Relaxed structures: Li2MgZnN2

Shear strain was applied to Li2MgZnN2 between [11-20] and [1-100]. The strain is the decrease of the right angle between them, in hundredths of a radian. Indices refer to the conventional cell of the ordered crystal (R3m). On the cubic axes of the simpler crystal in which Mg and Zn aren't told apart, [11-20] is of the type <110> and [1-100] is of the type <211>. Only the atoms relaxed in the strained cells.

Li2MgZnN2 (R3m), +1.5% shear strain between [11-20] and [1-100], relaxed in r2SCAN (our DFT code):
6
Lattice="-1.7153 2.9971 0 -3.4758 -0.0261 0 1.7304 -0.9903 5.6611" pbc="T T T"
Li -3.474 -0.026 0.005
Mg -3.459 1.981 1.521
N -0.005 0 2.21
Li -1.729 0.991 2.985
Zn 0 0 4.307
N -1.73 0.99 5.045

Li2MgZnN2 (R3m), +1.5% shear strain between [11-20] and [1-100], relaxed in PBEsol (our DFT code):
6
Lattice="-1.7143 2.9953 0 -3.4737 -0.0261 0 1.7293 -0.9897 5.6589" pbc="T T T"
Mg -3.457 1.979 1.522
N -0.005 0 2.215
Li -1.728 0.99 2.986
Zn 0 0 4.305
N -1.729 0.99 5.039
Li -1.743 -1.016 5.657

Li2MgZnN2 (R3m), +1.5% shear strain between [11-20] and [1-100], relaxed in r2SCAN+D4 (our DFT code):
6
Lattice="-1.7098 2.9874 0 -3.4645 -0.026 0 1.7248 -0.9871 5.642" pbc="T T T"
Li 0.002 0 0.007
Mg -3.448 1.974 1.516
N -0.005 0 2.201
Li -1.723 0.987 2.973
Zn 0 0 4.293
N -1.725 0.987 5.028

Li2MgZnN2 (R3m), +1.5% shear strain between [11-20] and [1-100], relaxed in rMS-RPBEl (VASP):
6
Lattice="-1.7375 3.0358 0 -3.5207 -0.0264 0 1.7527 -1.0031 5.7259" pbc="T T T"
Mg -3.505 2.007 1.541
N -0.006 0.001 2.231
Li -1.747 1 3.034
Zn -0.002 0.002 4.353
N -1.753 1.004 5.106
Li -3.504 2.005 5.718

Li2MgZnN2 (R3m), +3% shear strain between [11-20] and [1-100], relaxed in r2SCAN (our DFT code):
6
Lattice="-1.6927 2.984 0 -3.4758 -0.0521 0 1.7228 -0.9773 5.6611" pbc="T T T"
Li -3.472 -0.052 0.005
Mg -3.443 1.954 1.521
N -0.01 0 2.21
Li -1.72 0.978 2.985
Zn 0 -0.001 4.307
N -1.722 0.977 5.045

Li2MgZnN2 (R3m), +3% shear strain between [11-20] and [1-100], relaxed in PBEsol (our DFT code):
6
Lattice="-1.6917 2.9823 0 -3.4737 -0.0521 0 1.7218 -0.9767 5.6589" pbc="T T T"
Mg -3.44 1.953 1.521
N -0.01 0 2.215
Li -1.719 0.977 2.987
Zn 0 -0.001 4.305
N -1.721 0.977 5.04
Li -1.748 -1.028 5.658

Li2MgZnN2 (R3m), +3% shear strain between [11-20] and [1-100], relaxed in r2SCAN+D4 (our DFT code):
6
Lattice="-1.6872 2.9744 0 -3.4645 -0.052 0 1.7173 -0.9741 5.642" pbc="T T T"
Li -3.461 -0.052 0.007
Mg -3.431 1.948 1.515
N -0.01 0 2.201
Li -1.714 0.975 2.973
Zn 0 0 4.293
N -1.717 0.974 5.028

Li2MgZnN2 (R3m), +3% shear strain between [11-20] and [1-100], relaxed in rMS-RPBEl (VASP):
6
Lattice="-1.7146 3.0226 0 -3.5207 -0.0528 0 1.7451 -0.9899 5.7259" pbc="T T T"
Mg -3.489 1.979 1.54
N -0.012 0 2.231
Li -1.739 0.985 3.033
Zn -0.002 0.003 4.353
N -1.744 0.992 5.106
Li -1.77 -1.042 5.72

Li2MgZnN2 (R3m), +4.5% shear strain between [11-20] and [1-100], relaxed in r2SCAN (our DFT code):
6
Lattice="-1.6702 2.971 0 -3.4758 -0.0782 0 1.7153 -0.9643 5.6611" pbc="T T T"
Li -3.471 -0.077 0.006
Mg -3.426 1.928 1.521
N -0.014 -0.001 2.209
Li -1.711 0.966 2.985
Zn 0 -0.001 4.306
N -1.715 0.965 5.045

Li2MgZnN2 (R3m), +4.5% shear strain between [11-20] and [1-100], relaxed in PBEsol (our DFT code):
6
Lattice="-1.6692 2.9692 0 -3.4737 -0.0782 0 1.7143 -0.9637 5.6589" pbc="T T T"
Mg -3.423 1.926 1.521
N -0.015 -0.001 2.215
Li -1.711 0.965 2.987
Zn -0.001 -0.001 4.304
N -1.713 0.964 5.04
Li -1.754 -1.041 5.658

Li2MgZnN2 (R3m), +4.5% shear strain between [11-20] and [1-100], relaxed in r2SCAN+D4 (our DFT code):
6
Lattice="-1.6647 2.9614 0 -3.4645 -0.078 0 1.7098 -0.9611 5.642" pbc="T T T"
Li -3.46 -0.077 0.008
Mg -3.414 1.921 1.515
N -0.015 -0.001 2.201
Li -1.705 0.963 2.974
Zn 0.001 -0.001 4.293
N -1.71 0.961 5.028

Li2MgZnN2 (R3m), +4.5% shear strain between [11-20] and [1-100], relaxed in rMS-RPBEl (VASP):
6
Lattice="-1.6917 3.0094 0 -3.5207 -0.0792 0 1.7375 -0.9767 5.7259" pbc="T T T"
Mg -3.474 1.95 1.541
N -0.019 -0.003 2.231
Li -1.731 0.975 3.034
Zn 0.001 0.005 4.351
N -1.736 0.977 5.106
Li -1.775 -1.053 5.718
